Relaxed crystal structures

Zn5Ga3Al3 (R3m), relaxed in r2SCAN:
{"group": "R3m", "cell": {"a": 2.816, "c": 75.536}, "sites": [["Al", "3a", 0, 0, 0], ["Al", "3a", 0, 0, 0.3639], ["Al", "3a", 0, 0, 0.7278], ["Ga", "3a", 0, 0, 0.0925], ["Ga", "3a", 0, 0, 0.4594], ["Ga", "3a", 0, 0, 0.8267], ["Zn", "3a", 0, 0, 0.1906], ["Zn", "3a", 0, 0, 0.5523], ["Zn", "3a", 0, 0, 0.914], ["Zn", "3a", 0, 0, 0.2757], ["Zn", "3a", 0, 0, 0.6373]]}

Ag3Zn5Al3 (P3m1), relaxed in r2SCAN:
{"group": "P3m1", "cell": {"a": 2.851, "c": 24.235}, "sites": [["Ag", "1a", 0, 0, 0], ["Al", "1b", "1/3", "2/3", 0.0935], ["Al", "1c", "2/3", "1/3", 0.1872], ["Al", "1a", 0, 0, 0.2809], ["Ag", "1b", "1/3", "2/3", 0.3744], ["Zn", "1a", 0, 0, 0.4665], ["Zn", "1b", "1/3", "2/3", 0.5526], ["Ag", "1a", 0, 0, 0.6436], ["Zn", "1b", "1/3", "2/3", 0.7345], ["Zn", "1a", 0, 0, 0.8214], ["Zn", "1b", "1/3", "2/3", 0.9081]]}

Cu5Zn3Al3 (P3m1), relaxed in r2SCAN:
{"group": "P3m1", "cell": {"a": 4.127, "c": 9.998}, "sites": [["Al", "1b", "1/3", "2/3", 0.075], ["Cu", "1c", "2/3", "1/3", 0.1704], ["Zn", "1a", 0, 0, 0.2428], ["Cu", "1b", "1/3", "2/3", 0.324], ["Al", "1c", "2/3", "1/3", 0.4224], ["Cu", "1a", 0, 0, 0.5048], ["Zn", "1b", "1/3", "2/3", 0.5801], ["Cu", "1c", "2/3", "1/3", 0.6771], ["Zn", "1a", 0, 0, 0.763], ["Cu", "1b", "1/3", "2/3", 0.8313], ["Al", "1c", "2/3", "1/3", 0.926]]}

Ag5Zn3Al3 (R3m), relaxed in r2SCAN:
{"group": "R3m", "cell": {"a": 2.902, "c": 72.3}, "sites": [["Ag", "3a", 0, 0, 0], ["Al", "3a", 0, 0, 0.6972], ["Ag", "3a", 0, 0, 0.0609], ["Zn", "3a", 0, 0, 0.7579], ["Ag", "3a", 0, 0, 0.1216], ["Al", "3a", 0, 0, 0.8187], ["Ag", "3a", 0, 0, 0.1826], ["Zn", "3a", 0, 0, 0.8796], ["Ag", "3a", 0, 0, 0.2434], ["Al", "3a", 0, 0, 0.9405], ["Zn", "3a", 0, 0, 0.6365]]}

Cu3Zn5Al3 (R3m), relaxed in r2SCAN:
{"group": "R3m", "cell": {"a": 2.766, "c": 68.107}, "sites": [["Zn", "3a", 0, 0, 0], ["Zn", "3a", 0, 0, 0.6979], ["Zn", "3a", 0, 0, 0.0623], ["Zn", "3a", 0, 0, 0.7602], ["Cu", "3a", 0, 0, 0.1229], ["Al", "3a", 0, 0, 0.8186], ["Cu", "3a", 0, 0, 0.1815], ["Al", "3a", 0, 0, 0.8777], ["Cu", "3a", 0, 0, 0.2404], ["Al", "3a", 0, 0, 0.9366], ["Zn", "3a", 0, 0, 0.6356]]}

Cu3Ga5Al3 (I4mm), relaxed in r2SCAN:
{"group": "I4mm", "cell": {"a": 2.805, "c": 42.698}, "sites": [["Ga", "2a", 0, 0, 0], ["Cu", "2a", 0, 0, 0.5381], ["Al", "2a", 0, 0, 0.0781], ["Al", "2a", 0, 0, 0.6279], ["Cu", "2a", 0, 0, 0.1679], ["Al", "2a", 0, 0, 0.7062], ["Ga", "2a", 0, 0, 0.2563], ["Ga", "2a", 0, 0, 0.8057], ["Ga", "2a", 0, 0, 0.8651], ["Cu", "2a", 0, 0, 0.4035], ["Ga", "2a", 0, 0, 0.9417]]}

CuGa2 (P4/mmm), relaxed in r2SCAN:
{"group": "P4/mmm", "cell": {"a": 2.815, "c": 5.749}, "sites": [["Cu", "1a", 0, 0, 0], ["Ga", "2h", 0.5, 0.5, 0.2833]]}

Ag3Zn5Al3 (R3m), relaxed in r2SCAN:
{"group": "R3m", "cell": {"a": 2.839, "c": 73.512}, "sites": [["Ag", "3a", 0, 0, 0], ["Al", "3a", 0, 0, 0.3643], ["Al", "3a", 0, 0, 0.7288], ["Al", "3a", 0, 0, 0.0933], ["Ag", "3a", 0, 0, 0.4576], ["Zn", "3a", 0, 0, 0.8217], ["Zn", "3a", 0, 0, 0.1837], ["Ag", "3a", 0, 0, 0.5475], ["Zn", "3a", 0, 0, 0.9113], ["Zn", "3a", 0, 0, 0.2736], ["Zn", "3a", 0, 0, 0.6359]]}

Li3Zn5Al3 (P3m1), relaxed in r2SCAN:
{"group": "P3m1", "cell": {"a": 2.768, "c": 24.911}, "sites": [["Zn", "1a", 0, 0, 0], ["Al", "1b", "1/3", "2/3", 0.0905], ["Al", "1c", "2/3", "1/3", 0.1853], ["Al", "1a", 0, 0, 0.2798], ["Zn", "1b", "1/3", "2/3", 0.3707], ["Li", "1a", 0, 0, 0.4589], ["Zn", "1b", "1/3", "2/3", 0.5498], ["Li", "1a", 0, 0, 0.6416], ["Zn", "1b", "1/3", "2/3", 0.7331], ["Li", "1a", 0, 0, 0.824], ["Zn", "1b", "1/3", "2/3", 0.9117]]}

Ag3Zn5Al3 (R3m), relaxed in r2SCAN:
{"group": "R3m", "cell": {"a": 2.885, "c": 71.07}, "sites": [["Zn", "3a", 0, 0, 0], ["Zn", "3a", 0, 0, 0.6955], ["Zn", "3a", 0, 0, 0.0576], ["Zn", "3a", 0, 0, 0.7531], ["Zn", "3a", 0, 0, 0.1152], ["Ag", "3a", 0, 0, 0.8128], ["Al", "3a", 0, 0, 0.1772], ["Ag", "3a", 0, 0, 0.8753], ["Al", "3a", 0, 0, 0.2404], ["Al", "3a", 0, 0, 0.9381], ["Ag", "3a", 0, 0, 0.6359]]}

Ag3Zn5Al3 (P3m1), relaxed in r2SCAN:
{"group": "P3m1", "cell": {"a": 4.362, "c": 10.703}, "sites": [["Al", "1b", "1/3", "2/3", 0.075], ["Ag", "1c", "2/3", "1/3", 0.1641], ["Zn", "1a", 0, 0, 0.2385], ["Zn", "1b", "1/3", "2/3", 0.3279], ["Al", "1c", "2/3", "1/3", 0.4199], ["Ag", "1a", 0, 0, 0.5024], ["Zn", "1b", "1/3", "2/3", 0.5838], ["Zn", "1c", "2/3", "1/3", 0.673], ["Zn", "1a", 0, 0, 0.7642], ["Ag", "1b", "1/3", "2/3", 0.8367], ["Al", "1c", "2/3", "1/3", 0.9242]]}

Ag5Zn3Al3 (P3m1), relaxed in r2SCAN:
{"group": "P3m1", "cell": {"a": 4.427, "c": 10.669}, "sites": [["Al", "1b", "1/3", "2/3", 0.075], ["Ag", "1c", "2/3", "1/3", 0.1701], ["Zn", "1a", 0, 0, 0.2361], ["Ag", "1b", "1/3", "2/3", 0.3258], ["Al", "1c", "2/3", "1/3", 0.4267], ["Ag", "1a", 0, 0, 0.5067], ["Zn", "1b", "1/3", "2/3", 0.5809], ["Ag", "1c", "2/3", "1/3", 0.6803], ["Zn", "1a", 0, 0, 0.7754], ["Ag", "1b", "1/3", "2/3", 0.8363], ["Al", "1c", "2/3", "1/3", 0.9304]]}
